Relaxed structures from a DFT study of S at the asymmetric 52.2° grain boundary (3 -4 0)/(2 -11 10) (Σ75) in fcc Rh

They can include metastable forms and reference structures, such as a clean host or a free molecule. Learned potentials proposed many of the starting structures, and made any amorphous part.

A form of the boundary (Rh234S8), relaxed in r2SCAN:
242
Lattice="9.6897 0 0.0027 2.2361 11.1804 0.0002 4.3701 2.6276 31.1517" pbc="T T T"
Rh 3.542 0.261 0.18
Rh 4.29 3.986 0.205
Rh 5.031 7.712 0.167
Rh 0.929 0.781 0.557
Rh 1.678 4.513 0.581
Rh 2.425 8.236 0.562
Rh 8.754 5.044 0.945
Rh 8.005 1.299 0.958
Rh 9.5 8.756 0.955
Rh 5.405 1.821 1.329
Rh 6.15 5.567 1.335
Rh 6.894 9.274 1.334
Rh 2.796 2.341 1.692
Rh 3.547 6.082 1.708
Rh 4.286 9.799 1.69
Rh 9.864 2.863 2.074
Rh 10.616 6.61 2.065
Rh 11.353 10.319 2.093
Rh 7.256 3.397 2.465
Rh 8.003 7.136 2.483
Rh 8.745 10.844 2.495
Rh 4.657 3.919 2.849
Rh 5.4 7.643 2.85
Rh 6.152 11.36 2.842
Rh 1.294 0.697 3.197
Rh 2.039 4.432 3.2
Rh 2.786 8.18 3.197
Rh 8.365 1.204 3.609
Rh 9.11 4.975 3.583
Rh 9.859 8.701 3.646
Rh 5.769 1.748 4.013
Rh 6.521 5.489 4.001
Rh 7.262 9.213 3.995
Rh 3.186 2.267 4.343
Rh 3.916 6.002 4.365
Rh 4.666 9.723 4.352
Rh 10.254 2.78 4.697
Rh 10.972 6.533 4.688
Rh 11.729 10.224 4.79
Rh 7.638 3.31 5.101
Rh 8.396 7.057 5.169
Rh 9.149 10.768 5.249
Rh 5.025 3.843 5.477
Rh 6.5 11.312 5.536
Rh 5.77 7.561 5.575
Rh 1.696 0.658 5.796
Rh 2.412 4.333 5.813
Rh 3.178 8.072 5.774
Rh 8.786 1.18 6.187
Rh 9.54 4.854 6.166
Rh 10.314 8.587 6.378
Rh 6.872 5.298 6.734
Rh 6.155 1.765 6.799
Rh 7.613 9.141 6.777
Rh 4.921 9.758 7.002
Rh 3.478 2.318 7.092
Rh 4.261 5.928 7.188
Rh 11.397 6.347 7.22
Rh 10.562 2.645 7.348
S 6.473 7.366 7.795
S 8.81 10.803 7.775
Rh 8.74 6.849 7.909
Rh 12.497 11.108 7.958
S 6.554 3.476 8.24
Rh 3.007 8.489 8.207
Rh 6.575 11.367 8.312
Rh 8.632 4.046 8.397
S 3.565 4.166 8.368
Rh 8.1 1.245 8.757
Rh 10.471 9.66 8.909
Rh 11.254 4.418 9.255
Rh 2.055 1.608 9.405
Rh 10.877 7.112 9.447
Rh 5.087 7.528 9.556
Rh 4.63 10.136 9.6
Rh 5.306 4.838 9.676
Rh 5.744 2.153 9.894
Rh 8.351 10.715 10.124
Rh 8.669 8.1 10.26
Rh 9.063 5.505 10.407
Rh 9.496 2.762 10.485
Rh 12.057 11.289 10.546
Rh 3.114 5.995 10.847
Rh 12.44 8.637 10.793
Rh 3.463 3.284 10.925
Rh 6.105 11.799 11.048
Rh 6.484 9.155 11.189
Rh 6.805 6.51 11.302
Rh 7.216 3.867 11.435
Rh 7.625 1.212 11.572
Rh 10.202 9.73 11.726
Rh 10.942 4.415 11.983
Rh 10.568 7.072 11.963
Rh 11.341 1.737 12.074
Rh 4.226 10.271 12.25
Rh 4.623 7.616 12.329
Rh 4.979 4.95 12.432
Rh 5.344 2.291 12.551
Rh 7.963 10.814 12.743
Rh 8.327 8.162 12.879
Rh 8.696 5.5 12.995
Rh 9.083 2.843 13.089
Rh 11.677 11.365 13.233
Rh 12.07 8.726 13.424
Rh 12.434 6.055 13.497
Rh 3.111 3.385 13.594
Rh 5.736 11.914 13.741
Rh 6.094 9.259 13.875
Rh 6.46 6.598 13.966
Rh 6.843 3.933 14.1
Rh 7.213 1.279 14.244
Rh 9.814 9.804 14.401
Rh 10.566 4.477 14.634
Rh 10.194 7.151 14.564
Rh 10.94 1.816 14.749
Rh 13.555 10.357 14.907
Rh 4.238 7.691 15.019
Rh 4.612 5.02 15.094
Rh 4.988 2.371 15.239
Rh 7.591 10.897 15.403
Rh 7.965 8.236 15.514
Rh 8.34 5.571 15.637
Rh 8.714 2.909 15.747
Rh 11.317 11.436 15.912
Rh 12.067 6.116 16.131
Rh 11.693 8.787 16.056
Rh 2.75 3.45 16.243
Rh 5.364 11.991 16.402
Rh 5.739 9.33 16.517
Rh 6.111 6.655 16.587
Rh 6.491 4.002 16.75
Rh 9.092 12.527 16.907
Rh 9.461 9.874 17.051
Rh 9.844 7.209 17.184
Rh 10.21 4.547 17.276
Rh 10.569 1.893 17.41
Rh 13.194 10.421 17.556
Rh 4.234 5.081 17.727
Rh 3.871 7.752 17.654
Rh 4.628 2.442 17.917
Rh 7.222 10.964 18.062
Rh 7.609 8.306 18.156
Rh 7.978 5.645 18.271
Rh 8.342 2.993 18.407
Rh 10.96 11.516 18.6
Rh 11.326 8.857 18.719
Rh 11.682 6.191 18.821
Rh 12.078 3.536 18.901
Rh 4.964 12.07 19.077
Rh 5.737 6.734 19.187
Rh 5.363 9.391 19.168
Rh 6.103 4.076 19.425
Rh 8.68 12.594 19.578
Rh 9.089 9.94 19.716
Rh 9.5 7.297 19.849
Rh 9.821 4.652 19.962
Rh 10.2 2.008 20.103
Rh 12.842 10.523 20.225
Rh 13.191 7.811 20.303
Rh 3.865 5.17 20.358
Rh 4.248 2.518 20.605
Rh 7.242 8.302 20.743
Rh 6.809 11.045 20.666
Rh 7.636 5.707 20.89
Rh 7.954 3.092 21.027
Rh 10.56 11.654 21.256
Rh 10.999 8.968 21.475
Rh 11.675 3.671 21.551
Rh 11.218 6.279 21.594
Rh 5.428 6.694 21.704
Rh 14.25 12.199 21.746
Rh 5.051 9.388 21.896
Rh 5.833 4.147 22.241
Rh 8.205 12.562 22.393
Rh 9.73 2.44 22.838
S 12.74 9.64 22.782
Rh 7.672 9.761 22.753
Rh 13.298 5.318 22.943
S 9.75 10.33 22.91
Rh 3.808 2.699 23.193
Rh 7.565 6.958 23.242
S 7.494 3.004 23.376
S 9.831 6.441 23.356
Rh 5.743 11.162 23.803
Rh 4.907 7.459 23.931
Rh 12.043 7.879 23.963
Rh 11.384 4.048 24.149
Rh 12.827 11.489 24.059
Rh 8.692 4.666 24.373
Rh 9.432 8.508 24.417
Rh 10.15 12.042 24.352
Rh 5.991 5.219 24.773
Rh 6.765 8.952 24.984
Rh 7.518 12.626 24.964
Rh 13.892 9.474 25.337
Rh 13.127 5.735 25.376
Rh 14.609 13.149 25.354
Rh 9.805 2.495 25.615
Rh 10.535 6.246 25.576
Rh 11.28 9.964 25.673
Rh 7.155 3.038 25.902
Rh 7.908 6.75 25.981
Rh 8.666 10.496 26.049
Rh 4.575 3.583 26.361
Rh 5.333 7.274 26.462
Rh 6.051 11.026 26.454
Rh 11.639 4.083 26.798
Rh 12.389 7.805 26.785
Rh 13.119 11.54 26.808
Rh 9.783 8.318 27.15
Rh 10.536 12.058 27.138
Rh 9.043 4.593 27.156
Rh 6.445 5.105 27.504
Rh 7.94 12.603 27.542
Rh 7.195 8.832 27.568
Rh 13.519 5.626 27.953
Rh 14.266 9.374 27.951
Rh 15.011 13.11 27.953
Rh 10.153 2.447 28.308
Rh 10.905 6.164 28.301
Rh 11.648 9.888 28.302
Rh 7.559 2.963 28.656
Rh 8.302 6.671 28.668
Rh 9.048 10.409 28.686
Rh 4.952 3.488 29.058
Rh 5.689 7.196 29.085
Rh 6.441 10.943 29.076
Rh 12.758 7.724 29.442
Rh 12.018 4.007 29.46
Rh 13.508 11.466 29.458
Rh 9.411 4.533 29.817
Rh 10.155 8.239 29.816
Rh 10.9 11.986 29.822
Rh 6.805 5.05 30.196
Rh 7.551 8.763 30.205
Rh 8.3 12.508 30.192
Rh 13.88 5.57 30.589
Rh 14.627 9.294 30.57
Rh 15.375 13.026 30.593
Rh 12.015 9.82 30.946
Rh 11.274 6.094 30.983
Rh 12.763 13.546 30.97

A form of the boundary (Rh236S8), relaxed in r2SCAN:
244
Lattice="9.6897 0 -0.0042 2.2361 11.1804 0.0059 4.1311 2.5271 31.388" pbc="T T T"
Rh 3.54 0.26 0.186
Rh 4.292 3.988 0.208
Rh 5.031 7.712 0.17
Rh 0.93 0.782 0.561
Rh 1.682 4.517 0.579
Rh 2.423 8.233 0.565
Rh 8.754 5.044 0.943
Rh 9.498 8.751 0.949
Rh 8.009 1.303 0.951
Rh 5.402 1.822 1.331
Rh 6.149 5.568 1.338
Rh 6.889 9.272 1.324
Rh 2.795 2.343 1.696
Rh 3.549 6.087 1.714
Rh 4.285 9.793 1.703
Rh 9.872 2.872 2.07
Rh 10.615 6.606 2.071
Rh 11.357 10.311 2.087
Rh 7.257 3.399 2.46
Rh 8.002 7.131 2.48
Rh 8.746 10.844 2.466
Rh 6.144 11.356 2.849
Rh 4.654 3.923 2.852
Rh 5.402 7.643 2.866
Rh 1.296 0.698 3.206
Rh 2.036 4.439 3.208
Rh 2.787 8.174 3.212
Rh 8.384 1.21 3.587
Rh 9.109 4.967 3.585
Rh 9.863 8.691 3.632
Rh 5.761 1.75 3.995
Rh 6.519 5.484 4.015
Rh 7.262 9.211 3.983
Rh 3.166 2.274 4.348
Rh 3.919 6.008 4.38
Rh 4.666 9.721 4.382
Rh 10.231 2.785 4.706
Rh 10.976 6.536 4.704
Rh 11.736 10.225 4.781
Rh 7.627 3.286 5.097
Rh 9.171 10.816 5.106
Rh 8.407 7.045 5.16
Rh 5.009 3.818 5.474
Rh 6.495 11.31 5.545
Rh 5.81 7.596 5.633
Rh 1.674 0.656 5.823
Rh 2.385 4.356 5.818
Rh 3.182 8.078 5.806
Rh 8.756 1.156 6.196
Rh 9.508 4.855 6.189
Rh 10.344 8.616 6.393
Rh 7.807 9.201 6.584
Rh 6.896 5.198 6.749
Rh 6.133 1.706 6.777
Rh 4.89 9.776 7.042
Rh 3.44 2.33 7.064
Rh 4.238 5.902 7.219
Rh 11.352 6.346 7.266
Rh 10.532 2.638 7.371
S 6.157 7.044 7.823
Rh 8.688 6.887 7.882
S 8.633 10.837 7.973
Rh 12.412 11.131 8.016
Rh 2.891 8.514 8.244
S 6.542 3.334 8.358
Rh 8.608 4.046 8.437
S 3.472 4.146 8.376
Rh 6.441 11.565 8.465
Rh 8.007 1.26 8.8
Rh 6.675 8.945 8.838
Rh 10.378 9.649 8.991
Rh 11.181 4.379 9.339
Rh 1.912 1.604 9.515
Rh 10.756 7.077 9.506
Rh 4.494 10.122 9.688
Rh 5.167 4.753 9.761
Rh 4.788 7.386 9.759
Rh 5.632 2.129 10.054
Rh 8.234 10.669 10.237
Rh 8.557 8.023 10.38
Rh 8.951 5.458 10.499
Rh 9.354 2.734 10.586
Rh 11.928 11.256 10.628
Rh 12.309 8.605 10.874
Rh 2.974 5.937 10.967
Rh 3.334 3.248 11.061
Rh 5.975 11.783 11.174
Rh 6.68 6.45 11.425
Rh 6.351 9.118 11.389
Rh 7.092 3.826 11.561
Rh 7.488 1.18 11.7
Rh 10.085 9.696 11.835
Rh 10.81 4.368 12.087
Rh 10.453 7.028 12.05
Rh 11.2 1.702 12.181
Rh 4.096 10.234 12.355
Rh 4.481 7.572 12.463
Rh 4.853 4.906 12.556
Rh 5.215 2.258 12.698
Rh 7.83 10.778 12.865
Rh 8.207 8.118 13.006
Rh 8.571 5.463 13.102
Rh 8.949 2.803 13.212
Rh 11.549 11.327 13.334
Rh 11.935 8.683 13.526
Rh 12.311 6.008 13.621
Rh 2.981 3.346 13.716
Rh 5.6 11.877 13.859
Rh 5.958 9.219 14.014
Rh 6.329 6.556 14.091
Rh 6.715 3.893 14.225
Rh 7.08 1.237 14.363
Rh 9.688 9.764 14.514
Rh 10.438 4.439 14.73
Rh 10.066 7.11 14.668
Rh 10.81 1.777 14.857
Rh 13.427 10.316 15.021
Rh 4.107 7.651 15.14
Rh 4.481 4.98 15.224
Rh 4.852 2.329 15.374
Rh 7.455 10.855 15.527
Rh 7.834 8.195 15.637
Rh 8.209 5.532 15.752
Rh 8.588 2.872 15.861
Rh 11.191 11.397 16.014
Rh 11.937 6.075 16.248
Rh 11.562 8.747 16.165
Rh 2.617 3.411 16.368
Rh 5.233 11.95 16.531
Rh 5.978 6.617 16.721
Rh 5.606 9.288 16.658
Rh 6.355 3.962 16.874
Rh 8.964 12.49 17.025
Rh 9.329 9.833 17.164
Rh 9.714 7.171 17.297
Rh 10.085 4.507 17.374
Rh 10.444 1.85 17.53
Rh 13.062 10.381 17.673
Rh 3.732 7.719 17.767
Rh 4.108 5.044 17.862
Rh 4.495 2.4 18.055
Rh 7.095 10.924 18.176
Rh 7.473 8.264 18.286
Rh 7.837 5.609 18.382
Rh 8.214 2.949 18.524
Rh 10.829 11.468 18.69
Rh 11.19 8.82 18.833
Rh 11.562 6.155 18.926
Rh 11.948 3.492 19.033
Rh 4.843 12.025 19.207
Rh 5.59 6.699 19.338
Rh 5.233 9.359 19.301
Rh 5.959 4.031 19.553
Rh 8.556 12.547 19.688
Rh 8.952 9.901 19.828
Rh 9.693 4.609 19.999
Rh 9.364 7.276 19.964
Rh 10.068 1.944 20.215
Rh 12.709 10.479 20.327
Rh 13.07 7.79 20.421
Rh 3.734 5.122 20.514
Rh 4.115 2.47 20.76
Rh 6.69 10.993 20.802
Rh 7.092 8.268 20.889
Rh 7.487 5.704 21.008
Rh 7.81 3.058 21.151
Rh 10.412 11.598 21.334
Rh 11.256 6.341 21.629
Rh 10.876 8.974 21.627
Rh 11.55 3.605 21.7
Rh 5.288 6.65 21.883
Rh 14.131 12.122 21.873
Rh 4.862 9.347 22.049
Rh 5.666 4.077 22.397
Rh 9.368 4.781 22.55
Rh 8.037 12.466 22.588
Rh 9.602 2.162 22.923
S 12.571 9.581 23.012
Rh 7.436 9.681 22.952
S 9.502 10.393 23.03
Rh 13.152 5.213 23.144
Rh 3.632 2.595 23.372
S 7.411 2.89 23.415
Rh 7.356 6.84 23.506
S 9.886 6.683 23.565
Rh 5.511 11.089 24.017
Rh 4.691 7.381 24.122
Rh 11.806 7.824 24.17
Rh 11.154 3.951 24.346
Rh 12.604 11.397 24.324
Rh 9.147 8.529 24.639
Rh 9.91 12.021 24.611
Rh 8.236 4.526 24.805
Rh 5.699 5.11 24.995
Rh 6.536 8.871 25.199
Rh 7.288 12.57 25.193
Rh 12.862 5.649 25.582
Rh 13.658 9.371 25.57
Rh 14.369 13.07 25.565
Rh 9.548 2.417 25.843
Rh 10.233 6.131 25.755
Rh 11.035 9.909 25.914
Rh 7.636 6.682 26.229
Rh 6.873 2.911 26.283
Rh 8.417 10.441 26.292
Rh 4.308 3.502 26.607
Rh 5.067 7.191 26.685
Rh 5.813 10.942 26.682
Rh 11.378 4.006 27.006
Rh 12.124 7.719 27.008
Rh 12.877 11.453 27.04
Rh 8.782 4.515 27.405
Rh 9.524 8.243 27.373
Rh 10.283 11.977 27.393
Rh 6.181 5.035 27.756
Rh 6.934 8.76 27.803
Rh 7.659 12.517 27.801
Rh 13.256 5.552 28.176
Rh 14.008 9.288 28.18
Rh 14.747 13.029 28.182
Rh 9.899 2.37 28.539
Rh 10.642 6.084 28.522
Rh 11.39 9.804 28.536
Rh 7.297 2.883 28.922
Rh 8.041 6.596 28.908
Rh 8.787 10.328 28.928
Rh 4.686 3.416 29.301
Rh 5.428 7.12 29.317
Rh 6.171 10.855 29.318
Rh 11.758 3.934 29.685
Rh 12.495 7.639 29.674
Rh 13.248 11.384 29.692
Rh 9.895 8.159 30.05
Rh 9.154 4.455 30.064
Rh 10.641 11.905 30.057
Rh 6.545 4.976 30.44
Rh 7.29 8.682 30.445
Rh 8.035 12.424 30.437
Rh 13.62 5.494 30.823
Rh 14.362 9.21 30.809
Rh 15.114 12.945 30.827
Rh 11.013 6.015 31.218
Rh 11.752 9.739 31.181
Rh 12.504 13.467 31.202

A form of the boundary (Rh236S8), relaxed in r2SCAN:
244
Lattice="9.6897 0 0.0006 2.2361 11.1804 0.0018 3.693 4.5177 31.3686" pbc="T T T"
Rh 3.543 0.263 0.182
Rh 4.281 3.986 0.182
Rh 5.034 7.719 0.171
Rh 0.927 0.779 0.558
Rh 1.674 4.509 0.576
Rh 2.421 8.241 0.551
Rh 8.755 5.033 0.928
Rh 9.503 8.762 0.947
Rh 8.006 1.3 0.973
Rh 5.405 1.823 1.337
Rh 6.141 5.555 1.322
Rh 6.895 9.279 1.319
Rh 2.789 2.34 1.703
Rh 3.535 6.077 1.705
Rh 4.281 9.809 1.689
Rh 9.865 2.851 2.087
Rh 10.618 6.603 2.07
Rh 11.352 10.333 2.088
Rh 7.26 3.384 2.474
Rh 8.012 7.128 2.462
Rh 8.745 10.85 2.505
Rh 4.652 3.912 2.832
Rh 5.397 7.654 2.812
Rh 6.145 11.363 2.838
Rh 1.294 0.702 3.219
Rh 2.043 4.419 3.228
Rh 2.787 8.184 3.188
Rh 9.132 4.937 3.563
Rh 9.887 8.716 3.642
Rh 8.372 1.226 3.678
Rh 5.766 1.747 4.01
Rh 6.52 5.49 3.956
Rh 7.268 9.208 3.992
Rh 3.899 5.975 4.343
Rh 3.179 2.25 4.356
Rh 4.657 9.776 4.35
Rh 10.22 2.772 4.725
Rh 11.01 6.53 4.698
Rh 11.745 10.278 4.77
Rh 7.637 3.331 5.145
Rh 8.408 7.022 5.08
Rh 9.156 10.769 5.251
Rh 5.745 7.562 5.406
Rh 5.018 3.865 5.46
Rh 6.489 11.283 5.534
Rh 3.177 8.092 5.736
Rh 2.424 4.284 5.859
Rh 9.522 4.902 6.114
Rh 3.973 11.871 6.072
Rh 10.325 8.526 6.351
Rh 8.778 1.263 6.454
Rh 6.804 5.558 6.605
Rh 7.657 8.882 6.69
Rh 6.076 1.71 6.798
Rh 5.014 9.514 6.942
S 2.077 2.614 7.309
Rh 11.617 6.414 7.298
S 8.584 10.743 7.535
Rh 4.504 6.876 7.628
S 5.663 3.762 7.679
Rh 8.996 6.657 7.812
S 12.283 11.205 7.864
Rh 9.533 3.339 7.981
Rh 2.715 9.034 8.106
Rh 3.579 4.404 8.312
Rh 3.825 1.535 8.355
Rh 6.637 10.171 8.73
Rh 6.815 7.408 8.785
Rh 7.354 4.7 8.949
Rh 7.595 2.036 9.022
Rh 10.251 10.579 9.028
Rh 10.894 5.266 9.426
Rh 10.551 7.887 9.369
Rh 4.187 11.126 9.515
Rh 1.701 2.647 9.618
Rh 4.669 8.469 9.798
Rh 5.371 3.158 10.022
Rh 5.017 5.86 9.971
Rh 8.036 11.708 10.234
Rh 8.373 9.04 10.33
Rh 8.695 6.389 10.467
Rh 9.125 3.688 10.567
Rh 11.72 12.232 10.684
Rh 12.074 9.569 10.797
Rh 2.773 6.923 10.924
Rh 3.158 4.288 11.062
Rh 5.755 12.767 11.16
Rh 6.113 10.138 11.306
Rh 6.497 7.485 11.459
Rh 6.864 4.8 11.595
Rh 7.25 2.157 11.701
Rh 9.875 10.677 11.829
Rh 10.229 8.019 11.965
Rh 10.592 5.36 12.074
Rh 10.984 2.694 12.232
Rh 3.886 11.219 12.306
Rh 4.264 8.569 12.455
Rh 4.623 5.908 12.589
Rh 4.999 3.238 12.707
Rh 7.621 11.763 12.835
Rh 7.994 9.114 12.982
Rh 8.358 6.445 13.106
Rh 8.739 3.793 13.229
Rh 11.35 12.316 13.346
Rh 11.718 9.653 13.466
Rh 12.096 6.996 13.6
Rh 2.771 4.335 13.727
Rh 5.387 12.852 13.84
Rh 5.755 10.2 13.972
Rh 6.126 7.543 14.1
Rh 6.502 4.876 14.239
Rh 6.88 2.231 14.359
Rh 9.495 10.75 14.484
Rh 9.854 8.087 14.607
Rh 10.231 5.429 14.738
Rh 10.603 2.775 14.876
Rh 13.216 11.289 14.976
Rh 3.9 8.635 15.125
Rh 4.271 5.976 15.244
Rh 4.638 3.315 15.374
Rh 7.252 11.839 15.475
Rh 7.629 9.181 15.613
Rh 7.992 6.522 15.754
Rh 8.368 3.864 15.893
Rh 10.982 12.388 15.994
Rh 11.35 9.727 16.124
Rh 11.721 7.068 16.243
Rh 2.404 4.413 16.392
Rh 5.017 12.928 16.491
Rh 5.389 10.274 16.63
Rh 5.766 7.616 16.76
Rh 6.126 4.953 16.884
Rh 8.74 13.472 17.009
Rh 9.119 10.826 17.128
Rh 9.495 8.16 17.267
Rh 9.866 5.503 17.396
Rh 10.234 2.851 17.528
Rh 12.849 11.367 17.641
Rh 3.525 8.706 17.768
Rh 3.903 6.049 17.902
Rh 4.271 3.386 18.021
Rh 6.882 11.91 18.139
Rh 7.262 9.258 18.262
Rh 7.627 6.589 18.386
Rh 7.999 3.939 18.533
Rh 10.621 12.465 18.661
Rh 10.998 9.795 18.778
Rh 11.357 7.133 18.913
Rh 11.735 4.484 19.062
Rh 4.637 13.009 19.135
Rh 5.029 10.343 19.293
Rh 5.391 7.684 19.403
Rh 5.746 5.026 19.539
Rh 8.371 13.545 19.666
Rh 8.757 10.903 19.773
Rh 9.124 8.218 19.909
Rh 9.508 5.565 20.062
Rh 9.866 2.936 20.208
Rh 12.463 11.415 20.306
Rh 12.847 8.78 20.443
Rh 3.547 6.134 20.571
Rh 3.9 3.471 20.683
Rh 6.495 12.014 20.8
Rh 6.925 9.314 20.901
Rh 7.247 6.663 21.037
Rh 7.585 3.995 21.134
Rh 10.25 12.545 21.346
Rh 10.603 9.843 21.397
Rh 10.952 7.234 21.569
Rh 13.92 13.056 21.749
Rh 11.434 4.577 21.853
Rh 4.726 10.437 21.942
Rh 5.069 7.816 21.998
Rh 5.37 5.124 22.339
Rh 8.025 13.667 22.346
Rh 8.267 11.003 22.419
Rh 8.983 5.531 22.638
Rh 8.806 8.295 22.583
Rh 11.796 14.168 23.013
Rh 12.041 11.298 23.056
Rh 12.906 6.669 23.262
Rh 6.087 12.364 23.386
S 3.337 4.498 23.503
Rh 6.624 9.045 23.555
Rh 11.116 8.827 23.739
S 9.957 11.941 23.688
S 7.036 4.96 23.833
Rh 4.003 9.288 24.07
S 13.544 13.089 24.059
Rh 10.607 6.189 24.426
Rh 9.544 13.993 24.569
Rh 7.963 6.821 24.677
Rh 8.816 10.145 24.763
Rh 6.842 14.44 24.914
Rh 5.296 7.177 25.017
Rh 11.648 3.832 25.296
Rh 6.099 10.801 25.253
Rh 13.197 11.419 25.509
Rh 12.443 7.611 25.632
Rh 9.132 4.42 25.833
Rh 10.602 11.838 25.908
Rh 9.876 8.141 25.962
Rh 6.464 4.934 26.116
Rh 7.984 12.372 26.222
Rh 7.212 8.681 26.288
Rh 3.875 5.425 26.597
Rh 5.401 12.931 26.643
Rh 4.611 9.173 26.67
Rh 10.963 5.927 27.018
Rh 11.722 9.728 27.025
Rh 12.442 13.452 27.012
Rh 8.353 6.495 27.376
Rh 9.101 10.213 27.412
Rh 9.855 13.956 27.357
Rh 5.734 6.987 27.726
Rh 7.249 14.477 27.69
Rh 6.489 10.766 27.805
Rh 13.578 11.284 28.14
Rh 14.327 15.001 28.148
Rh 12.833 7.518 28.18
Rh 9.475 4.34 28.529
Rh 10.968 11.791 28.536
Rh 10.224 8.049 28.556
Rh 6.876 4.853 28.862
Rh 7.609 8.575 28.906
Rh 8.36 12.319 28.893
Rh 4.269 5.37 29.28
Rh 5.002 9.1 29.297
Rh 5.756 12.852 29.28
Rh 11.34 5.894 29.679
Rh 12.086 9.626 29.663
Rh 12.832 13.363 29.665
Rh 8.725 6.424 30.049
Rh 9.48 10.147 30.045
Rh 10.216 13.88 30.03
Rh 6.117 6.94 30.42
Rh 6.866 10.67 30.44
Rh 7.615 14.403 30.395
Rh 13.199 7.462 30.817
Rh 13.947 11.194 30.792
Rh 14.693 14.924 30.81
Rh 10.587 7.984 31.197
Rh 11.34 11.717 31.186
Rh 12.077 15.44 31.186
